Relaxed structures: F-43m GaN(110) on Pna21 CdP2(100)

6 cells of GaN(110) on 3 of CdP2(100), with [1-1-2] along [010]; the film is strained by −0.4% and −1.9% in the plane and +0.8% along its normal. The learned potential PET-MAD placed the film on the substrate, for up to three pairs of terminations. DFT then relaxed up to 6 Å on each side of the interface, with the rest of the substrate held and the rest of the film rigid, and the same atoms of each slab alone.

The strained slab of F-43m GaN(110) alone (72 Ga and 72 N atoms), relaxed in r2SCAN+rVV10:
144
Lattice="0 5.4024 0 -15.5102 0 0 0 0 30.72" pbc="T T F"
N -11.551 0.087 6.525
N -3.796 0.087 6.525
N -14.136 1.888 6.525
N -6.381 1.888 6.525
N -8.966 3.688 6.525
N -1.211 3.689 6.525
Ga -13.365 0.24 6.754
Ga -5.61 0.24 6.754
Ga -8.195 2.041 6.754
Ga -0.44 2.041 6.754
Ga -10.78 3.842 6.754
Ga -3.025 3.842 6.754
Ga -10.9 0.979 8.115
Ga -3.145 0.979 8.115
Ga -13.485 2.779 8.115
Ga -5.73 2.779 8.115
Ga -8.315 4.58 8.115
Ga -0.56 4.58 8.115
N -8.975 0.977 8.154
N -1.22 0.977 8.154
N -11.56 2.778 8.154
N -3.805 2.778 8.154
N -14.145 4.579 8.154
N -6.39 4.579 8.154
Ga -13.488 0.074 9.772
N -11.551 0.089 9.753
Ga -5.733 0.074 9.772
N -3.796 0.089 9.753
N -14.136 1.89 9.753
Ga -8.318 1.875 9.772
N -6.381 1.89 9.753
Ga -0.563 1.875 9.772
Ga -10.903 3.676 9.772
N -8.966 3.69 9.753
Ga -3.148 3.676 9.772
N -1.211 3.691 9.753
Ga -10.908 0.969 11.351
N -8.971 0.984 11.357
Ga -3.153 0.969 11.351
N -1.216 0.984 11.357
Ga -13.493 2.77 11.351
N -11.556 2.784 11.357
Ga -5.738 2.77 11.351
N -3.801 2.784 11.357
N -14.141 4.585 11.357
Ga -8.323 4.571 11.351
N -6.386 4.585 11.357
Ga -0.568 4.571 11.351
Ga -13.492 0.07 12.953
N -11.555 0.086 12.953
Ga -5.737 0.07 12.953
N -3.8 0.086 12.953
N -14.14 1.887 12.953
Ga -8.322 1.871 12.953
N -6.385 1.887 12.953
Ga -0.567 1.871 12.953
Ga -10.907 3.672 12.953
N -8.97 3.688 12.953
Ga -3.152 3.672 12.953
N -1.215 3.688 12.953
Ga -10.907 0.97 14.556
N -8.97 0.987 14.556
Ga -3.152 0.97 14.556
N -1.215 0.987 14.556
Ga -13.492 2.771 14.556
N -11.555 2.788 14.556
Ga -5.737 2.771 14.556
N -3.8 2.788 14.556
N -14.14 4.588 14.556
Ga -8.322 4.572 14.556
N -6.385 4.588 14.556
Ga -0.567 4.572 14.556
Ga -13.492 0.07 16.159
N -11.555 0.086 16.159
Ga -5.737 0.07 16.159
N -3.8 0.086 16.159
N -14.14 1.887 16.159
Ga -8.322 1.871 16.159
N -6.385 1.887 16.159
Ga -0.567 1.871 16.159
Ga -10.907 3.672 16.159
N -8.97 3.688 16.159
Ga -3.152 3.672 16.159
N -1.215 3.688 16.159
Ga -10.907 0.97 17.762
N -8.97 0.987 17.762
Ga -3.152 0.97 17.762
N -1.215 0.987 17.762
Ga -13.492 2.771 17.762
N -11.555 2.788 17.762
Ga -5.737 2.771 17.762
N -3.8 2.788 17.762
N -14.14 4.588 17.762
Ga -8.322 4.572 17.762
N -6.385 4.588 17.762
Ga -0.567 4.572 17.762
Ga -13.492 0.07 19.365
N -11.555 0.086 19.365
Ga -5.737 0.07 19.365
N -3.8 0.086 19.365
N -14.14 1.887 19.365
Ga -8.322 1.871 19.365
N -6.385 1.887 19.365
Ga -0.567 1.871 19.365
Ga -10.907 3.672 19.365
N -8.97 3.688 19.365
Ga -3.152 3.672 19.365
N -1.215 3.688 19.365
Ga -10.901 0.978 20.943
Ga -3.146 0.978 20.943
Ga -13.486 2.779 20.943
Ga -5.731 2.779 20.943
Ga -8.316 4.579 20.943
Ga -0.561 4.579 20.943
N -8.963 0.993 20.97
N -1.208 0.993 20.97
N -11.548 2.794 20.97
N -3.793 2.794 20.97
N -14.133 4.595 20.97
N -6.378 4.595 20.97
Ga -13.483 0.081 22.604
N -11.557 0.08 22.563
Ga -5.727 0.081 22.604
N -3.801 0.08 22.563
N -14.142 1.88 22.563
Ga -8.312 1.881 22.604
N -6.386 1.88 22.563
Ga -0.557 1.881 22.604
Ga -10.897 3.682 22.604
N -8.972 3.681 22.563
Ga -3.142 3.682 22.604
N -1.216 3.681 22.563
Ga -10.775 1.14 23.957
Ga -3.02 1.14 23.957
Ga -13.36 2.941 23.957
Ga -5.605 2.941 23.957
Ga -8.19 4.742 23.957
Ga -0.435 4.742 23.957
N -8.963 0.985 24.192
N -1.208 0.985 24.192
N -11.548 2.786 24.192
N -3.793 2.786 24.192
N -14.133 4.587 24.192
N -6.378 4.587 24.192
